Relaxed point defects in Ag2ZnC2O6 (R-3)

Each is one defect in a periodic cell, named by the atoms that it adds and removes. Nearby atoms may have rearranged, and its site needn't be the most stable one. Unless it was free, the lattice is the bulk crystal's, which may come from another functional.

Mg in place of one Zn atom (Ag12C12MgO36Zn5, charge +2), loosely relaxed in r2SCAN:
66
Lattice="-2.4771 -7.1509 5.7368 -7.4314 1.4302 5.7368 -7.4314 -1.4302 -5.7368" pbc="T T T"
Ag -7.394 -1.391 -2.321
O -5.776 -3.803 -1.283
C -4.914 -2.832 -1.251
O -10.66 -3.912 -1.187
O -8.545 -3.177 -1.224
C -9.822 -2.935 -1.171
O -10.239 -1.712 -1.18
O -5.324 -1.612 -1.249
Zn -12.293 -4.279 0.06
Zn -7.328 -4.064 0.107
Zn -9.759 -0.176 0.099
Mg -10.023 -8.469 0.195
O -6.26 -5.65 0.755
O -11.535 -0.364 1.113
O -9.431 -6.867 1.24
O -11.973 -2.559 1.199
C -2.531 -1.479 1.245
C -12.389 -1.339 1.158
O -3.788 -1.2 1.238
O -13.652 -1.074 1.228
O -6.552 -0.385 1.239
C -9.813 -5.636 1.278
O -11.075 -5.354 1.348
O -8.937 -4.686 1.321
O -2.139 -2.714 1.294
C -7.354 -1.374 1.314
O -1.648 -0.54 1.272
O -6.919 -2.592 1.367
O -8.632 -1.167 1.411
Ag -12.292 -7.134 2.281
Ag -14.874 -2.765 2.331
Ag -7.373 -7.093 2.428
Ag -9.922 -2.815 2.422
Ag -4.943 -2.919 2.471
Ag -2.662 -4.342 3.209
Ag -12.326 -4.163 3.234
Ag -4.747 -0.064 3.237
Ag -9.929 0.102 3.333
Ag -7.486 -4.344 3.381
O -6.709 0.816 4.223
O -10.868 -6.674 4.442
O -13.79 -6.282 4.367
O -11.074 -1.658 4.445
O -5.859 -6.616 4.462
O -8.732 -5.986 4.515
C -9.989 -5.716 4.524
C -14.642 -5.494 4.526
O -10.398 -4.489 4.531
O -5.444 -4.418 4.545
O -6.068 -1.709 4.525
O -7.766 -0.217 4.471
C -5.011 -5.64 4.603
O -15.532 -4.738 4.569
O -8.239 -2.346 4.574
C -7.301 -1.506 4.553
O -3.761 -5.877 4.738
Zn -7.434 -7.119 5.732
Zn -9.954 -2.861 5.729
C -12.427 -4.354 6.732
O -11.957 -5.551 6.87
O -8.633 -3.965 6.938
O -11.652 -3.338 6.888
O -6.964 -5.465 6.961
C -7.373 -4.242 6.976
O -6.503 -3.28 7.107
Ag -9.966 -5.547 7.987

Mg in place of one Zn atom (Ag28C28MgO84Zn13), relaxed in r2SCAN:
154
Lattice="9.9086 8.5811 0 -2.4771 12.8716 0 2.4771 7.1509 11.4736" pbc="T T T"
Zn 2.477 12.875 0.008
Zn 7.427 12.876 0.005
Zn 4.961 17.166 0.006
O 0.39 1.629 1.205
C -0.007 2.856 1.21
O 0.851 3.823 1.239
O 2.896 5.926 1.234
C 2.478 7.149 1.21
C 7.436 7.148 1.211
O 1.209 7.399 1.235
O 6.17 7.408 1.235
O 3.327 8.124 1.236
O 8.3 8.105 1.205
O 0.41 10.22 1.235
O 5.379 10.215 1.231
C 0.001 11.446 1.208
C 4.958 11.438 1.208
O -1.26 11.715 1.201
O 3.69 11.684 1.233
O 5.806 12.413 1.237
O 2.894 14.509 1.234
O 7.854 14.515 1.235
C 2.474 15.731 1.207
C 7.434 15.736 1.209
O 1.204 15.977 1.229
O 6.166 15.982 1.234
O 3.322 16.705 1.234
O 8.282 16.712 1.233
O 8.636 11.703 1.257
O 0.863 12.41 1.26
O 5.362 18.791 1.264
Ag 0.002 5.713 2.417
Ag 4.959 5.723 2.415
Ag 2.471 10.013 2.414
Ag 7.438 9.993 2.401
Ag -0.019 14.305 2.402
Ag 4.955 14.302 2.415
Ag 7.446 18.61 2.402
Ag 2.479 4.293 3.319
Ag 0.001 8.579 3.318
Ag 4.952 8.581 3.315
Ag 2.477 12.871 3.321
Ag 7.432 12.87 3.321
Ag 4.954 17.162 3.321
Ag 7.43 21.452 3.328
O 1.627 6.178 4.503
O 3.745 6.904 4.504
C 2.476 7.153 4.528
O 2.058 8.375 4.504
O 7.013 8.376 4.493
O 4.107 10.467 4.497
O 9.06 10.469 4.495
O 1.266 11.19 4.503
O 6.224 11.191 4.499
C -0.001 11.439 4.523
C 4.957 11.441 4.524
C 9.91 11.442 4.524
O -0.419 12.662 4.495
O 4.537 12.664 4.5
O 9.493 12.665 4.504
O 1.626 14.759 4.495
O 6.583 14.758 4.499
O -1.208 15.482 4.494
O 3.744 15.484 4.501
O 8.701 15.483 4.502
C 2.476 15.733 4.525
C 7.432 15.732 4.525
O 2.058 16.956 4.502
O 7.014 16.954 4.496
O 9.056 19.048 4.492
O 4.103 19.051 4.503
O 6.221 19.774 4.498
C 4.953 20.024 4.523
Zn 2.485 10.018 5.738
Zn 7.435 10.008 5.734
Zn 0.001 14.3 5.729
Zn 4.955 14.302 5.737
Zn 9.907 14.305 5.745
Zn 2.474 18.596 5.741
Zn 7.424 18.587 5.733
C 4.957 8.582 6.949
C 2.477 12.872 6.949
C 7.433 12.871 6.949
C 4.952 17.163 6.948
C 9.91 17.165 6.949
C 7.432 21.451 6.945
O 3.689 8.832 6.973
O 0.853 9.557 6.979
O 5.807 9.555 6.971
O 2.895 11.649 6.976
O 7.852 11.648 6.972
O 1.208 13.12 6.971
O 6.165 13.12 6.972
O 11.116 13.122 6.98
O 3.326 13.846 6.975
O 8.283 13.845 6.978
O 0.416 15.939 6.969
O 5.372 15.941 6.973
O 10.328 15.942 6.977
C -0.001 17.161 6.95
O 3.685 17.413 6.974
O 8.643 17.414 6.968
O 0.849 18.135 6.978
O 5.803 18.137 6.975
O 2.896 20.23 6.979
O 7.851 20.228 6.969
O 6.164 21.699 6.97
O 8.282 22.425 6.971
Ag 2.477 7.153 8.141
Ag 4.955 11.442 8.154
Ag 2.477 15.733 8.153
Ag 7.432 15.733 8.152
Ag 4.956 20.023 8.157
Ag 9.907 20.024 8.155
Ag 7.43 24.31 8.156
Ag 2.461 9.993 9.069
Ag 4.954 14.302 9.06
Ag 9.928 14.298 9.072
Ag 2.47 18.609 9.072
Ag 7.437 18.592 9.058
Ag 4.949 22.879 9.06
Ag 9.907 22.887 9.056
O 4.543 9.812 10.213
O 1.627 11.89 10.241
O 6.588 11.897 10.239
O 3.743 12.62 10.24
O 8.705 12.627 10.245
O 2.055 14.088 10.239
O 7.014 14.094 10.239
O 4.103 16.191 10.237
O 9.044 16.194 10.211
O 1.271 16.897 10.215
O 6.219 16.92 10.241
O 4.529 18.389 10.243
O 9.499 18.384 10.238
O 6.58 20.48 10.237
O 3.735 21.195 10.239
O 8.698 21.204 10.239
O 7.012 22.677 10.24
O 9.056 24.779 10.236
C 2.475 12.866 10.266
C 7.435 12.872 10.266
O 11.167 16.887 10.27
C 4.951 17.166 10.266
C 9.906 17.158 10.264
O 1.604 20.499 10.26
C 2.47 21.455 10.26
C 7.43 21.454 10.264
C 9.914 25.745 10.263
O 9.517 26.972 10.268
Mg 2.477 7.151 11.472
Zn 4.948 11.437 11.469
Zn 2.481 15.728 11.469
Zn 7.431 15.73 11.466
